Relaxed structures: P63/mmc Ti2AlC(0001) on Pm-3m LaZn(111)

3 cells of Ti2AlC(0001) on 1 of LaZn(111), with [01-10] along [10-1]; the film is strained by +0.0% and +0.0% in the plane and +0.0% along its normal. The learned potential PET-MAD placed the film on the substrate, for up to three pairs of terminations. DFT then relaxed up to 6 Å on each side of the interface, with the rest of the substrate held and the rest of the film rigid, and the same atoms of each slab alone.

The interface (6 Al, 6 C, 6 La, 12 Ti and 6 Zn atoms), relaxed in r2SCAN+rVV10:
36
Lattice="5.2841 0 0 -2.642 4.5761 0 0 0 38.4" pbc="T T F"
La 2.635 4.564 6.861
Zn -0.006 3.041 7.755
La 2.64 1.522 8.87
Zn 2.639 4.576 9.895
La -0.007 3.049 10.999
Zn 2.642 1.525 12.048
La 0 0 13.126
Zn 0.015 3.05 14.1
La 2.67 1.519 15.105
La -0.017 3.09 17.239
Zn -0.019 0.043 17.979
Zn 2.614 1.56 18.216
Ti 1.718 0.067 20.316
Ti 4.357 1.559 20.314
Ti 1.747 3.097 20.314
C 3.485 0.047 21.46
C 0.845 1.579 21.459
C 3.492 3.098 21.458
Ti 5.248 0.049 22.612
Ti 2.607 1.575 22.619
Ti -0.034 3.101 22.608
Al 1.724 0.045 24.879
Al 4.366 1.57 24.879
Al 1.724 3.096 24.879
Ti 5.248 0.042 27.127
Ti 2.606 1.568 27.127
Ti -0.036 3.093 27.127
C 3.487 0.041 28.274
C 0.845 1.567 28.274
C 3.487 3.092 28.274
Ti 1.726 0.042 29.436
Ti 4.368 1.567 29.436
Ti 1.726 3.093 29.436
Al 5.257 0.042 31.67
Al 2.615 1.567 31.67
Al -0.027 3.093 31.67

The slab of Pm-3m LaZn(111) alone (6 La and 6 Zn atoms), relaxed in r2SCAN+rVV10:
12
Lattice="5.2841 0 0 -2.642 4.5761 0 0 0 25.6" pbc="T T F"
La 2.635 4.564 7.192
Zn -0.006 3.041 8.086
La 2.64 1.522 9.201
Zn 2.639 4.576 10.226
La -0.007 3.049 11.33
Zn 2.642 1.525 12.379
La 0 0 13.457
Zn 0.004 3.05 14.62
La 2.646 1.525 15.508
Zn 5.277 0.007 16.804
La -0.019 3.066 17.804
Zn 2.634 1.534 18.452

The strained slab of P63/mmc Ti2AlC(0001) alone (6 Al, 6 C and 12 Ti atoms), relaxed in r2SCAN+rVV10:
24
Lattice="5.2841 0 0 -2.642 4.5761 0 0 0 25.6" pbc="T T F"
Ti 1.732 0.059 7.128
Ti -0.91 1.584 7.128
Ti 1.733 3.11 7.128
C 3.493 0.057 8.248
C 0.851 1.583 8.248
C -1.791 3.108 8.248
Ti -0.029 0.059 9.421
Ti 2.613 1.585 9.421
Ti -0.029 3.11 9.421
Al 1.729 0.054 11.684
Al 4.371 1.58 11.684
Al 1.729 3.105 11.684
Ti 5.253 0.052 13.933
Ti 2.611 1.577 13.933
Ti -0.031 3.103 13.933
C 3.492 0.051 15.079
C 0.85 1.576 15.079
C 3.492 3.102 15.079
Ti 1.73 0.051 16.241
Ti 4.373 1.577 16.241
Ti 1.73 3.102 16.241
Al -0.023 0.051 18.475
Al 2.619 1.577 18.475
Al -0.023 3.102 18.475

The interface (6 Al, 6 C, 6 La, 12 Ti and 6 Zn atoms), relaxed in r2SCAN+rVV10:
36
Lattice="5.2841 0 0 -2.642 4.5761 0 0 0 38.4" pbc="T T F"
Zn -0.006 3.044 6.924
La 2.636 1.517 7.477
Zn 2.635 4.568 8.52
La -0.006 3.049 9.826
Zn 2.642 1.527 10.74
La 0 0 11.86
Zn 0 3.051 12.939
La 2.651 1.523 14.214
Zn -2.617 4.575 14.786
La -0.01 3.038 16.582
La 5.252 0.024 17.628
Zn 2.611 1.552 17.909
Ti 3.527 0.094 20.172
Ti 0.943 1.665 20.168
Ti -1.7 3.105 20.172
C 0.046 0.097 21.27
C 2.684 1.621 21.314
C 0.04 3.148 21.301
Ti 1.788 0.097 22.453
Ti -0.829 1.608 22.454
Ti 1.811 3.161 22.455
Al 3.564 0.092 24.72
Al 0.922 1.617 24.72
Al -1.719 3.143 24.72
Ti 1.805 0.089 26.968
Ti -0.837 1.615 26.968
Ti 1.805 3.14 26.968
C 0.043 0.088 28.115
C 2.686 1.614 28.115
C 0.044 3.139 28.115
Ti 3.566 0.089 29.277
Ti 0.924 1.614 29.277
Ti -1.718 3.14 29.277
Al 1.813 0.089 31.511
Al -0.829 1.614 31.511
Al 1.813 3.139 31.511

The slab of Pm-3m LaZn(111) alone (6 La and 6 Zn atoms), relaxed in r2SCAN+rVV10:
12
Lattice="5.2841 0 0 -2.642 4.5761 0 0 0 25.6" pbc="T T F"
Zn -0.006 3.044 7.207
La 2.636 1.517 7.76
Zn 2.635 4.568 8.802
La -0.006 3.049 10.109
Zn 2.642 1.527 11.023
La 0 0 12.143
Zn 0 3.051 13.222
La 2.652 1.523 14.294
Zn -2.622 4.571 15.345
La 0.013 3.051 16.378
Zn 2.626 1.547 17.527
La 5.261 0.024 18.436

The interface (6 Al, 6 C, 6 La, 12 Ti and 6 Zn atoms), relaxed in r2SCAN+rVV10:
36
Lattice="5.2841 0 0 -2.642 4.5761 0 0 0 38.4" pbc="T T F"
Zn -0.006 3.044 7.181
La 2.636 1.517 7.734
Zn 2.635 4.568 8.776
La -0.006 3.049 10.083
Zn 2.642 1.527 10.996
La 0 0 12.117
Zn 0 3.051 13.195
La 2.652 1.521 14.401
Zn 0.002 0.003 15.099
La 0.04 3.03 16.683
Zn 2.668 1.514 17.749
La -2.619 4.566 18.089
Al -1.278 2.249 19.936
Al 1.357 2.311 19.931
Al -0.016 4.564 19.935
Ti -2.622 4.574 22.02
Ti 2.663 1.522 22.232
Ti 0.022 3.046 22.232
C 0.895 1.509 23.311
C -1.748 3.062 23.31
C 0.917 4.574 23.313
Ti -0.851 1.51 24.461
Ti 1.79 3.062 24.46
Ti -0.875 4.574 24.459
Al 0.023 0.001 26.726
Al 2.665 1.526 26.726
Al 0.023 3.051 26.726
Ti 1.784 0 28.985
Ti -0.858 1.526 28.985
Ti 1.784 3.051 28.985
C 3.545 0 30.133
C 0.903 1.525 30.133
C -1.739 3.05 30.133
Ti 2.663 1.524 31.286
Ti 0.021 3.05 31.286
Ti -2.621 4.575 31.286

The strained slab of P63/mmc Ti2AlC(0001) alone (6 Al, 6 C and 12 Ti atoms), relaxed in r2SCAN+rVV10:
24
Lattice="5.2841 0 0 -2.642 4.5761 0 0 0 25.6" pbc="T T F"
Al -0.855 1.523 7.122
Al 1.788 3.049 7.122
Al -0.854 4.574 7.122
Ti 2.666 1.52 9.347
Ti 0.024 3.045 9.348
Ti -2.618 4.57 9.348
C 0.904 1.52 10.51
C -1.738 3.045 10.51
C 0.904 4.571 10.51
Ti -0.856 1.522 11.646
Ti 1.786 3.047 11.646
Ti -0.856 4.572 11.646
Al 2.666 1.521 13.917
Al 0.024 3.047 13.917
Al -2.618 4.572 13.917
Ti -0.858 1.521 16.176
Ti 1.784 3.046 16.176
Ti -0.858 4.572 16.176
C 0.903 1.52 17.324
C -1.739 3.046 17.324
C 0.903 4.571 17.324
Ti 2.663 1.52 18.476
Ti 0.021 3.045 18.476
Ti -2.621 4.571 18.476
